Relaxed structures from a DFT study of these cases:
- tricarbonyl(trimethylenemethane)ruthenium adsorbed on a full inhibitor layer of aniline (bound by aniline → aniline*; 1.8 per nm²) on bare Pt(111)
- the reaction [C6H7N]* + Ru(tmm)(CO)3 → [C6H7N]Ru(tmm)(CO)2* + CO (Ru(tmm)(CO)3 = tricarbonyl(trimethylenemethane)ruthenium) at a full inhibitor layer of aniline (bound by aniline → aniline*; 1.8 per nm²) on bare Pt(111)
- the reaction Ru(tmm)(CO)3 → Ru(tmm)(CO)2* + CO* (Ru(tmm)(CO)3 = tricarbonyl(trimethylenemethane)ruthenium) at a full inhibitor layer of aniline (bound by aniline → aniline*; 1.8 per nm²) on bare Pt(111)
- the reaction Ru(tmm)(CO)3 → C7H5O3Ru* + H* (by C-H scission; Ru(tmm)(CO)3 = tricarbonyl(trimethylenemethane)ruthenium) at a full inhibitor layer of aniline (bound by aniline → aniline*; 1.8 per nm²) on bare Pt(111)
- tricarbonyl(trimethylenemethane)ruthenium adsorbed on a full inhibitor layer of aniline (bound by aniline → aniline*; 1.8 per nm²), less one molecule per cell, on bare Pt(111)
- the reaction Ru(tmm)(CO)3 → Ru(tmm)(CO)2* + CO* (Ru(tmm)(CO)3 = tricarbonyl(trimethylenemethane)ruthenium) at a full inhibitor layer of aniline (bound by aniline → aniline*; 1.8 per nm²), less one molecule per cell, on bare Pt(111)

They can include metastable forms and reference structures, such as a clean host or a free molecule. Learned potentials proposed many of the starting structures, and made any amorphous part.

A slab (C25H27N3O3Pt100Ru), relaxed in r2SCAN+rVV10 with the first 50 atoms held:
159
Lattice="13.878 0 0 -6.939 12.0187 0 0 0 27.5" pbc="T T F"
Pt 0 1.602 6
Pt 2.776 1.602 6
Pt 5.551 1.602 6
Pt 8.327 1.602 6
Pt 11.102 1.602 6
Pt -1.388 4.006 6
Pt 1.388 4.006 6
Pt 4.163 4.006 6
Pt 6.939 4.006 6
Pt 9.715 4.006 6
Pt -2.776 6.41 6
Pt 0 6.41 6
Pt 2.776 6.41 6
Pt 5.551 6.41 6
Pt 8.327 6.41 6
Pt -4.163 8.814 6
Pt -1.388 8.814 6
Pt 1.388 8.814 6
Pt 4.163 8.814 6
Pt 6.939 8.814 6
Pt -5.551 11.217 6
Pt -2.776 11.217 6
Pt 0 11.217 6
Pt 2.776 11.217 6
Pt 5.551 11.217 6
Pt 1.388 0.801 8.266
Pt 4.163 0.801 8.266
Pt 6.939 0.801 8.266
Pt 9.715 0.801 8.266
Pt 12.49 0.801 8.266
Pt 0 3.205 8.266
Pt 2.776 3.205 8.266
Pt 5.551 3.205 8.266
Pt 8.327 3.205 8.266
Pt 11.102 3.205 8.266
Pt -1.388 5.609 8.266
Pt 1.388 5.609 8.266
Pt 4.163 5.609 8.266
Pt 6.939 5.609 8.266
Pt 9.715 5.609 8.266
Pt -2.776 8.012 8.266
Pt 0 8.012 8.266
Pt 2.776 8.012 8.266
Pt 5.551 8.012 8.266
Pt 8.327 8.012 8.266
Pt -4.163 10.416 8.266
Pt -1.388 10.416 8.266
Pt 1.388 10.416 8.266
Pt 4.163 10.416 8.266
Pt 6.939 10.416 8.266
Pt -1.375 2.399 10.492
Pt 6.948 2.372 10.502
Pt -2.773 4.843 10.549
Pt 0.028 4.788 10.46
Pt 2.794 4.754 10.503
Pt 5.512 4.782 10.515
Pt 8.343 4.818 10.533
Pt -1.404 7.217 10.508
Pt 1.395 7.226 10.487
Pt 4.16 7.243 10.519
Pt 6.951 7.172 10.526
Pt -5.523 9.576 10.512
Pt 0.012 9.625 10.507
Pt 5.538 9.602 10.496
Pt -6.927 12.011 10.49
Pt 2.824 0.003 10.566
Pt 8.364 -0.001 10.576
Pt 11.086 0.032 10.554
Pt 1.404 2.337 10.572
Pt 4.186 2.35 10.565
Pt 9.767 2.462 10.565
Pt -4.163 7.214 10.554
Pt 2.778 9.645 10.56
Pt -2.793 9.662 10.585
Pt -1.321 12.002 10.621
Pt 6.911 3.997 12.706
Pt -1.34 4.067 12.734
Pt 2.775 6.332 12.725
Pt -1.368 8.82 12.742
Pt -5.555 11.108 12.726
Pt 5.63 11.181 12.728
Pt 8.41 1.709 12.764
Pt 1.362 4.013 12.776
Pt 0.042 6.357 12.767
Pt 5.458 6.388 12.784
Pt 1.364 8.696 12.813
Pt 6.881 8.806 12.754
Pt 2.649 1.545 12.931
Pt 5.702 1.522 12.915
Pt -0.049 1.607 12.91
Pt 4.135 3.934 12.907
Pt -2.678 6.45 12.872
Pt 8.17 6.419 12.907
Pt 4.133 8.822 12.911
Pt 2.895 11.36 12.927
Pt 11.113 1.746 12.971
Pt 9.712 4.118 12.971
Pt -4.133 8.752 12.962
Pt 0.142 11.093 12.976
Pt -2.74 11.209 13
C 12.502 1.669 14.368
C 4.217 0.105 14.935
C 5.364 2.381 14.937
C 4.107 3.131 14.878
C -2.926 6.952 14.939
C -4.114 7.845 14.9
C 1.15 9.061 14.907
C 3.657 9.304 14.947
C 0.919 10.528 14.902
C 2.958 0.861 15.024
C 5.415 0.961 14.969
C 2.901 2.285 14.957
C 9.565 4.84 14.976
C 8.384 5.723 14.958
C 8.478 7.142 14.953
C 3.44 10.762 14.954
H -5.253 11.325 14.977
C 2.139 11.338 14.975
H 6.25 2.924 15.247
C -3.053 5.546 15.21
C 2.454 8.517 15.166
H 8.98 0.347 15.313
H 6.324 0.518 15.347
H 1.986 2.761 15.301
H 7.442 5.278 15.26
H -2.021 7.416 15.324
H 7.613 7.717 15.266
H 0.321 8.468 15.285
H 4.275 11.369 15.288
H 0.989 0.698 15.449
H 4.077 4.02 15.509
H 1.793 6.648 15.522
H 3.471 6.821 15.513
H 4.524 8.979 15.521
N 1.84 0.146 15.562
O 12.542 1.703 15.559
H 9.448 3.94 15.58
H -4.047 8.715 15.552
H 0.116 10.826 15.579
H -2.681 11.267 15.607
H -2.047 3.857 15.726
H -1.113 5.274 15.694
N 2.577 7.272 15.67
N -2.035 4.869 15.771
O 6.622 9.416 17.226
C 7.462 10.197 17.371
C -3.63 10.265 17.629
H 0.585 2.002 17.654
O -2.733 9.536 17.696
Ru -5.064 11.471 17.665
H 3.056 2.055 17.819
C 0.586 1.166 18.347
C 3.002 1.209 18.497
H -0.382 0.876 18.736
H 3.92 0.955 19.013
C 1.754 0.915 19.126
C -5.207 11.683 19.838
H -6.147 11.345 20.258
H -4.319 11.379 20.378

A slab (C24H27N3O2Pt100Ru), relaxed in r2SCAN+rVV10 with the first 50 atoms held:
157
Lattice="13.878 0 0 -6.939 12.0187 0 0 0 27.5" pbc="T T F"
Pt 0 1.602 6
Pt 2.776 1.602 6
Pt 5.551 1.602 6
Pt 8.327 1.602 6
Pt 11.102 1.602 6
Pt -1.388 4.006 6
Pt 1.388 4.006 6
Pt 4.163 4.006 6
Pt 6.939 4.006 6
Pt 9.715 4.006 6
Pt -2.776 6.41 6
Pt 0 6.41 6
Pt 2.776 6.41 6
Pt 5.551 6.41 6
Pt 8.327 6.41 6
Pt -4.163 8.814 6
Pt -1.388 8.814 6
Pt 1.388 8.814 6
Pt 4.163 8.814 6
Pt 6.939 8.814 6
Pt -5.551 11.217 6
Pt -2.776 11.217 6
Pt 0 11.217 6
Pt 2.776 11.217 6
Pt 5.551 11.217 6
Pt 1.388 0.801 8.266
Pt 4.163 0.801 8.266
Pt 6.939 0.801 8.266
Pt 9.715 0.801 8.266
Pt 12.49 0.801 8.266
Pt 0 3.205 8.266
Pt 2.776 3.205 8.266
Pt 5.551 3.205 8.266
Pt 8.327 3.205 8.266
Pt 11.102 3.205 8.266
Pt -1.388 5.609 8.266
Pt 1.388 5.609 8.266
Pt 4.163 5.609 8.266
Pt 6.939 5.609 8.266
Pt 9.715 5.609 8.266
Pt -2.776 8.012 8.266
Pt 0 8.012 8.266
Pt 2.776 8.012 8.266
Pt 5.551 8.012 8.266
Pt 8.327 8.012 8.266
Pt -4.163 10.416 8.266
Pt -1.388 10.416 8.266
Pt 1.388 10.416 8.266
Pt 4.163 10.416 8.266
Pt 6.939 10.416 8.266
Pt 11.08 0.014 10.536
Pt -1.377 2.403 10.469
Pt 1.435 2.36 10.529
Pt 6.939 2.368 10.511
Pt 9.732 2.476 10.53
Pt 0.027 4.785 10.467
Pt 2.804 4.765 10.501
Pt 5.522 4.79 10.516
Pt 8.341 4.833 10.537
Pt -1.402 7.211 10.512
Pt 1.389 7.222 10.493
Pt 4.157 7.246 10.523
Pt 6.955 7.183 10.53
Pt -5.521 9.578 10.518
Pt 0.008 9.618 10.51
Pt 5.535 9.603 10.511
Pt -6.929 12.003 10.471
Pt 2.827 0.007 10.558
Pt 4.206 2.352 10.563
Pt -2.77 4.841 10.558
Pt -4.156 7.219 10.556
Pt 2.769 9.636 10.563
Pt -2.792 9.664 10.591
Pt -1.32 11.995 10.633
Pt 1.42 12.012 10.574
Pt 6.928 3.991 12.703
Pt 2.772 6.323 12.728
Pt -1.371 8.805 12.745
Pt -5.569 11.133 12.716
Pt -0.036 1.6 12.786
Pt 8.426 1.693 12.765
Pt 11.164 1.699 12.802
Pt -1.326 3.984 12.764
Pt 1.364 3.991 12.775
Pt 0.04 6.327 12.776
Pt 5.466 6.403 12.781
Pt 1.363 8.682 12.82
Pt 6.876 8.832 12.76
Pt 5.622 11.251 12.756
Pt 2.684 1.549 12.892
Pt 5.712 1.512 12.937
Pt 4.156 3.943 12.896
Pt -2.666 6.417 12.874
Pt 8.186 6.414 12.905
Pt 4.137 8.841 12.917
Pt 2.892 11.361 12.929
Pt 9.745 4.073 12.964
Pt -4.136 8.753 12.967
Pt 0.139 11.081 12.98
Pt -2.75 11.198 13.016
C 4.163 0.117 14.945
C 2.892 2.327 14.913
C 5.357 2.374 14.945
C 4.114 3.146 14.866
C 8.408 5.702 14.94
C -2.91 6.948 14.934
C 8.495 7.124 14.947
C -4.101 7.838 14.9
C 1.157 9.058 14.912
C 3.662 9.318 14.949
C 0.918 10.524 14.902
H 0.926 0.598 15.007
C 2.916 0.902 14.974
C 5.38 0.951 14.983
C 9.593 4.823 14.955
C 3.438 10.775 14.954
C 2.134 11.343 14.973
H 1.983 2.818 15.247
H 7.47 5.252 15.245
C -3.027 5.537 15.189
C 2.464 8.522 15.168
H -5.147 11.268 15.214
H 8.965 0.351 15.308
H 6.247 2.901 15.269
H -2 7.41 15.308
H 7.625 7.691 15.264
H 0.333 8.459 15.293
H 4.272 11.386 15.281
H 6.275 0.492 15.377
N 1.754 0.234 15.494
H 4.085 4.036 15.496
H 1.814 6.649 15.532
H 3.49 6.829 15.503
H 4.529 9 15.528
H 9.48 3.932 15.572
H -4.037 8.699 15.569
H 0.117 10.822 15.581
H -2.77 11.293 15.64
H -2.001 3.856 15.664
H -1.091 5.274 15.729
N 2.597 7.277 15.674
N -2.013 4.863 15.762
C 0.454 2.1 17.44
O -0.048 3.14 17.358
O 5.717 10.771 17.503
C 6.673 11.418 17.516
Ru 1.297 0.438 17.638
H 4.114 0.984 17.663
H -3.439 10.604 17.73
C 3.297 1.183 18.349
C -4.253 10.858 18.403
H 3.281 2.173 18.791
H -4.742 10.022 18.887
C 2.737 0.095 19.085
C 1.544 0.422 19.817
H 1.473 1.398 20.28
H -5.929 11.643 20.319

A slab (C25H27N3O3Pt100Ru), relaxed in r2SCAN+rVV10 with the first 50 atoms held:
159
Lattice="13.878 0 0 -6.939 12.0187 0 0 0 27.5" pbc="T T F"
Pt 0 1.602 6
Pt 2.776 1.602 6
Pt 5.551 1.602 6
Pt 8.327 1.602 6
Pt 11.102 1.602 6
Pt -1.388 4.006 6
Pt 1.388 4.006 6
Pt 4.163 4.006 6
Pt 6.939 4.006 6
Pt 9.715 4.006 6
Pt -2.776 6.41 6
Pt 0 6.41 6
Pt 2.776 6.41 6
Pt 5.551 6.41 6
Pt 8.327 6.41 6
Pt -4.163 8.814 6
Pt -1.388 8.814 6
Pt 1.388 8.814 6
Pt 4.163 8.814 6
Pt 6.939 8.814 6
Pt -5.551 11.217 6
Pt -2.776 11.217 6
Pt 0 11.217 6
Pt 2.776 11.217 6
Pt 5.551 11.217 6
Pt 1.388 0.801 8.266
Pt 4.163 0.801 8.266
Pt 6.939 0.801 8.266
Pt 9.715 0.801 8.266
Pt 12.49 0.801 8.266
Pt 0 3.205 8.266
Pt 2.776 3.205 8.266
Pt 5.551 3.205 8.266
Pt 8.327 3.205 8.266
Pt 11.102 3.205 8.266
Pt -1.388 5.609 8.266
Pt 1.388 5.609 8.266
Pt 4.163 5.609 8.266
Pt 6.939 5.609 8.266
Pt 9.715 5.609 8.266
Pt -2.776 8.012 8.266
Pt 0 8.012 8.266
Pt 2.776 8.012 8.266
Pt 5.551 8.012 8.266
Pt 8.327 8.012 8.266
Pt -4.163 10.416 8.266
Pt -1.388 10.416 8.266
Pt 1.388 10.416 8.266
Pt 4.163 10.416 8.266
Pt 6.939 10.416 8.266
Pt 8.363 0.004 10.499
Pt 6.987 2.346 10.546
Pt 4.173 2.358 10.55
Pt 5.529 4.735 10.52
Pt -2.769 4.837 10.538
Pt 0.015 4.778 10.473
Pt 8.341 4.809 10.523
Pt -4.161 7.216 10.539
Pt -1.394 7.21 10.517
Pt 1.424 7.171 10.512
Pt 4.167 7.174 10.477
Pt 6.943 7.172 10.484
Pt -5.513 9.606 10.509
Pt 0.007 9.591 10.477
Pt 2.778 9.607 10.469
Pt 5.556 9.663 10.492
Pt -1.373 12.012 10.543
Pt 2.788 0.004 10.556
Pt 11.143 0.038 10.572
Pt 13.863 0.008 10.586
Pt 1.364 2.343 10.56
Pt 9.765 2.44 10.585
Pt 12.488 2.377 10.593
Pt 2.802 4.756 10.576
Pt -2.775 9.643 10.587
Pt 6.942 3.981 12.719
Pt 4.16 8.716 12.712
Pt 6.906 8.767 12.675
Pt 2.844 11.127 12.703
Pt -1.36 4.034 12.752
Pt 1.344 3.979 12.788
Pt 5.491 6.335 12.752
Pt 0.067 6.374 12.769
Pt 1.455 8.746 12.806
Pt -1.312 8.83 12.817
Pt 0.103 11.142 12.768
Pt -5.58 11.162 12.756
Pt 5.697 1.524 12.881
Pt 8.374 1.544 12.899
Pt 2.645 1.574 12.89
Pt 9.72 4.206 12.906
Pt 2.78 6.322 12.871
Pt 8.201 6.437 12.859
Pt -2.638 6.495 12.873
Pt -4.126 8.801 12.907
Pt -2.773 11.225 12.934
Pt 11.024 1.691 13.043
Pt 4.157 3.857 12.971
Pt 5.574 11.101 13.003
Pt -0.1 1.623 13.121
H 0.04 9.573 13.751
C 9.554 1.672 14.532
C 5.54 0.779 14.921
C 5.468 2.199 14.93
H 9.443 2.684 14.886
C 4.194 2.926 14.9
C 9.612 5.003 14.914
C 8.417 5.859 14.921
C -2.9 7.126 14.927
C 8.496 7.276 14.912
C -4.103 7.988 14.87
C 5.626 10.577 14.898
C -2.591 11.931 14.938
C 2.994 2.049 14.954
H 2.448 10.911 15.007
C -0.454 1.869 15.063
C -3 5.712 15.116
N 3.05 6.383 15.052
H 3.897 6.95 15.094
H 6.48 0.314 15.202
C 3.109 0.64 15.212
H 6.352 2.75 15.236
H 3.291 5.416 15.239
H 7.489 5.398 15.245
H 7.617 7.845 15.197
H -1.991 7.595 15.296
Ru 11.985 0.456 15.398
H 2.103 2.519 15.356
H -1.942 4.022 15.467
H -4.051 8.86 15.525
H 2.543 8.901 15.527
O 5.867 9.58 15.487
H -2.471 11.028 15.537
H 4.165 3.751 15.619
H 9.517 4.159 15.597
H -1.06 5.442 15.627
C 9.862 0.861 15.721
N -1.978 5.015 15.67
H -4.882 10.996 15.663
O 0.024 2.701 15.78
C 2.92 11.485 15.802
N -4.83 11.994 15.818
H 1.206 0.424 15.872
C 2.031 6.867 15.918
C 1.879 8.24 16.071
H 1.315 4.908 16.457
C 1.201 5.979 16.595
C 10.616 1.557 16.73
H 10.684 2.639 16.686
H 3.06 10.995 16.758
C 0.883 8.732 16.902
C 12.782 0.054 17.014
H 0.761 9.804 17.008
C 0.224 6.483 17.448
C 0.053 7.856 17.595
H 10.629 1.153 17.736
H -0.412 5.794 17.99
O 6.363 11.862 18.02
H -0.716 8.238 18.254

A slab (C25H27N3O3Pt100Ru), relaxed in r2SCAN+rVV10 with the first 50 atoms held:
159
Lattice="13.878 0 0 -6.939 12.0187 0 0 0 27.5" pbc="T T F"
Pt 0 1.602 6
Pt 2.776 1.602 6
Pt 5.551 1.602 6
Pt 8.327 1.602 6
Pt 11.102 1.602 6
Pt -1.388 4.006 6
Pt 1.388 4.006 6
Pt 4.163 4.006 6
Pt 6.939 4.006 6
Pt 9.715 4.006 6
Pt -2.776 6.41 6
Pt 0 6.41 6
Pt 2.776 6.41 6
Pt 5.551 6.41 6
Pt 8.327 6.41 6
Pt -4.163 8.814 6
Pt -1.388 8.814 6
Pt 1.388 8.814 6
Pt 4.163 8.814 6
Pt 6.939 8.814 6
Pt -5.551 11.217 6
Pt -2.776 11.217 6
Pt 0 11.217 6
Pt 2.776 11.217 6
Pt 5.551 11.217 6
Pt 1.388 0.801 8.266
Pt 4.163 0.801 8.266
Pt 6.939 0.801 8.266
Pt 9.715 0.801 8.266
Pt 12.49 0.801 8.266
Pt 0 3.205 8.266
Pt 2.776 3.205 8.266
Pt 5.551 3.205 8.266
Pt 8.327 3.205 8.266
Pt 11.102 3.205 8.266
Pt -1.388 5.609 8.266
Pt 1.388 5.609 8.266
Pt 4.163 5.609 8.266
Pt 6.939 5.609 8.266
Pt 9.715 5.609 8.266
Pt -2.776 8.012 8.266
Pt 0 8.012 8.266
Pt 2.776 8.012 8.266
Pt 5.551 8.012 8.266
Pt 8.327 8.012 8.266
Pt -4.163 10.416 8.266
Pt -1.388 10.416 8.266
Pt 1.388 10.416 8.266
Pt 4.163 10.416 8.266
Pt 6.939 10.416 8.266
Pt 5.563 0.005 10.52
Pt 8.394 0.016 10.514
Pt 1.365 2.353 10.548
Pt 4.183 2.37 10.543
Pt 6.997 2.354 10.547
Pt -2.781 4.844 10.536
Pt 0.018 4.801 10.477
Pt 5.535 4.755 10.522
Pt 8.338 4.823 10.525
Pt -4.165 7.223 10.542
Pt -1.396 7.208 10.52
Pt 1.419 7.178 10.505
Pt 4.161 7.195 10.494
Pt 6.942 7.191 10.495
Pt -5.518 9.61 10.509
Pt 0.009 9.595 10.463
Pt 2.786 9.625 10.497
Pt 5.554 9.658 10.503
Pt 2.789 0.009 10.55
Pt 11.127 0.017 10.627
Pt 13.853 0.013 10.574
Pt 9.766 2.449 10.581
Pt 12.485 2.378 10.573
Pt 2.816 4.764 10.557
Pt -2.776 9.644 10.585
Pt -1.363 4.05 12.725
Pt 6.937 4.008 12.721
Pt 6.894 8.816 12.709
Pt -5.572 11.183 12.739
Pt 0.084 11.163 12.683
Pt 1.375 4.009 12.753
Pt 0.06 6.37 12.817
Pt 5.497 6.367 12.77
Pt 4.181 8.743 12.76
Pt 1.453 8.782 12.772
Pt -1.335 8.875 12.799
Pt 5.722 1.534 12.878
Pt 2.697 1.584 12.866
Pt 8.399 1.627 12.914
Pt 9.722 4.179 12.923
Pt 2.803 6.362 12.854
Pt 8.197 6.448 12.864
Pt -2.668 6.491 12.874
Pt -4.145 8.808 12.918
Pt 2.804 11.097 12.857
Pt -2.759 11.221 12.928
Pt 11.053 1.686 13.011
Pt 4.182 3.869 12.971
Pt 5.563 11.152 13.032
Pt -0.049 1.66 13.055
H 0.029 8.004 13.679
C 9.622 1.549 14.54
C 5.571 0.768 14.915
C 3.032 2.034 14.937
C 5.502 2.189 14.929
C 4.227 2.914 14.898
C 9.592 4.969 14.926
C 8.396 5.828 14.923
C -2.933 7.101 14.923
C 8.468 7.247 14.916
C -4.135 7.968 14.871
C 2.544 11.06 14.893
C -2.559 11.919 14.934
C -0.259 2.074 14.967
N 2.84 6.16 15.041
H 1.473 10.873 15.046
C 5.916 10.983 14.969
H 9.597 2.459 15.133
C -3.03 5.692 15.146
H 3.719 5.654 15.1
H 6.512 0.305 15.193
C 3.14 0.623 15.199
H 6.387 2.737 15.236
H 7.465 5.364 15.233
H 2.07 5.506 15.166
H 7.591 7.817 15.206
H 2.15 2.508 15.347
H -2.029 7.578 15.293
C 9.837 0.387 15.387
Ru 12.167 0.759 15.446
H 3.103 10.258 15.373
H -4.084 8.831 15.538
H -2.437 11.015 15.531
O 0.154 2.986 15.624
H 4.181 3.739 15.615
H -1.991 4.018 15.593
H 9.492 4.107 15.586
H -1.085 5.417 15.629
O 6.38 10.088 15.607
N -2.01 5.02 15.735
H -4.854 10.978 15.655
H 1.216 0.398 15.81
N -4.811 11.98 15.782
H 4.92 7.545 15.93
C 2.794 7.236 15.972
H 0.655 7.206 16.115
C 3.979 7.835 16.389
C 1.571 7.653 16.488
C 10.336 0.589 16.684
C 12.924 0.628 17.12
H 10.248 1.577 17.134
C 3.942 8.799 17.388
H 3.424 11.779 17.38
C 1.542 8.622 17.481
H 4.867 9.257 17.715
H 0.591 8.932 17.898
C 2.727 9.18 17.95
O 13.398 0.525 18.167
H 2.701 9.916 18.743

A slab (C18H21N3Pt100), relaxed in r2SCAN+rVV10 with the first 50 atoms held:
142
Lattice="13.878 0 0 -6.939 12.0187 0 0 0 22.5" pbc="T T F"
Pt 0 1.602 6
Pt 2.776 1.602 6
Pt 5.551 1.602 6
Pt 8.327 1.602 6
Pt 11.102 1.602 6
Pt -1.388 4.006 6
Pt 1.388 4.006 6
Pt 4.163 4.006 6
Pt 6.939 4.006 6
Pt 9.715 4.006 6
Pt -2.776 6.41 6
Pt 0 6.41 6
Pt 2.776 6.41 6
Pt 5.551 6.41 6
Pt 8.327 6.41 6
Pt -4.163 8.814 6
Pt -1.388 8.814 6
Pt 1.388 8.814 6
Pt 4.163 8.814 6
Pt 6.939 8.814 6
Pt -5.551 11.217 6
Pt -2.776 11.217 6
Pt 0 11.217 6
Pt 2.776 11.217 6
Pt 5.551 11.217 6
Pt 1.388 0.801 8.266
Pt 4.163 0.801 8.266
Pt 6.939 0.801 8.266
Pt 9.715 0.801 8.266
Pt 12.49 0.801 8.266
Pt 0 3.205 8.266
Pt 2.776 3.205 8.266
Pt 5.551 3.205 8.266
Pt 8.327 3.205 8.266
Pt 11.102 3.205 8.266
Pt -1.388 5.609 8.266
Pt 1.388 5.609 8.266
Pt 4.163 5.609 8.266
Pt 6.939 5.609 8.266
Pt 9.715 5.609 8.266
Pt -2.776 8.012 8.266
Pt 0 8.012 8.266
Pt 2.776 8.012 8.266
Pt 5.551 8.012 8.266
Pt 8.327 8.012 8.266
Pt -4.163 10.416 8.266
Pt -1.388 10.416 8.266
Pt 1.388 10.416 8.266
Pt 4.163 10.416 8.266
Pt 6.939 10.416 8.266
Pt 8.349 0.01 10.491
Pt 11.109 0.021 10.498
Pt -1.385 2.402 10.481
Pt 1.415 2.376 10.532
Pt 6.936 2.368 10.515
Pt 9.728 2.474 10.549
Pt 0.019 4.79 10.483
Pt 5.528 4.772 10.53
Pt 8.341 4.828 10.539
Pt -1.407 7.208 10.524
Pt 1.403 7.191 10.502
Pt 4.161 7.204 10.506
Pt 6.96 7.18 10.525
Pt -5.517 9.584 10.535
Pt -0.008 9.603 10.468
Pt 2.782 9.627 10.496
Pt 5.566 9.604 10.479
Pt 6.947 12.001 10.493
Pt 2.788 0.006 10.567
Pt 4.175 2.377 10.557
Pt -2.776 4.842 10.556
Pt 2.805 4.793 10.582
Pt -4.157 7.219 10.56
Pt -2.797 9.648 10.602
Pt -1.391 12.014 10.554
Pt 6.947 3.967 12.713
Pt 1.409 8.803 12.749
Pt -0.063 1.564 12.796
Pt 8.425 1.581 12.791
Pt 11.122 1.587 12.813
Pt -1.347 3.951 12.752
Pt 1.338 3.997 12.796
Pt 0.047 6.391 12.779
Pt 5.497 6.386 12.774
Pt -1.316 8.835 12.778
Pt 4.165 8.823 12.766
Pt 6.876 8.822 12.771
Pt -5.614 11.148 12.757
Pt 0.102 11.154 12.757
Pt 2.818 11.22 12.791
Pt 5.536 11.202 12.796
Pt 5.689 1.526 12.894
Pt 2.655 1.571 12.89
Pt -2.659 6.413 12.884
Pt 2.78 6.37 12.856
Pt 8.21 6.395 12.897
Pt 4.153 3.904 12.958
Pt 9.742 4.005 12.957
Pt -4.142 8.762 12.972
Pt -2.773 11.193 12.961
C 5.442 0.823 14.933
C 2.929 2.164 14.94
C 5.406 2.246 14.933
C 4.148 3.007 14.892
C 9.658 4.829 14.926
C 8.453 5.676 14.93
C -2.905 6.999 14.935
C 8.5 7.1 14.939
C -4.116 7.852 14.902
C -2.709 12.003 14.93
N 2.849 6.579 15.048
C 2.981 0.743 15.104
C -2.969 5.578 15.104
H 6.365 0.338 15.236
H 6.297 2.778 15.249
H 7.528 5.198 15.236
H 2.028 2.65 15.305
H 3.743 6.148 15.26
H -2 7.481 15.299
H 7.615 7.641 15.257
H -1.877 3.919 15.399
H 2.083 5.988 15.356
H -5.094 11.127 15.359
H 1.022 0.545 15.513
H -1.009 5.338 15.469
C 2.757 7.921 15.516
H 4.889 8.229 15.484
N 1.913 0.081 15.648
H 4.126 3.856 15.58
H 9.588 3.946 15.564
N -1.908 4.905 15.647
H 0.609 7.899 15.581
H -4.077 8.707 15.58
C 3.918 8.687 15.642
H -2.645 11.128 15.578
C 1.504 8.498 15.713
C 3.813 10.035 15.975
H 4.713 10.635 16.043
C 1.416 9.844 16.057
H 0.437 10.287 16.196
C 2.566 10.617 16.174
H 2.492 11.674 16.399
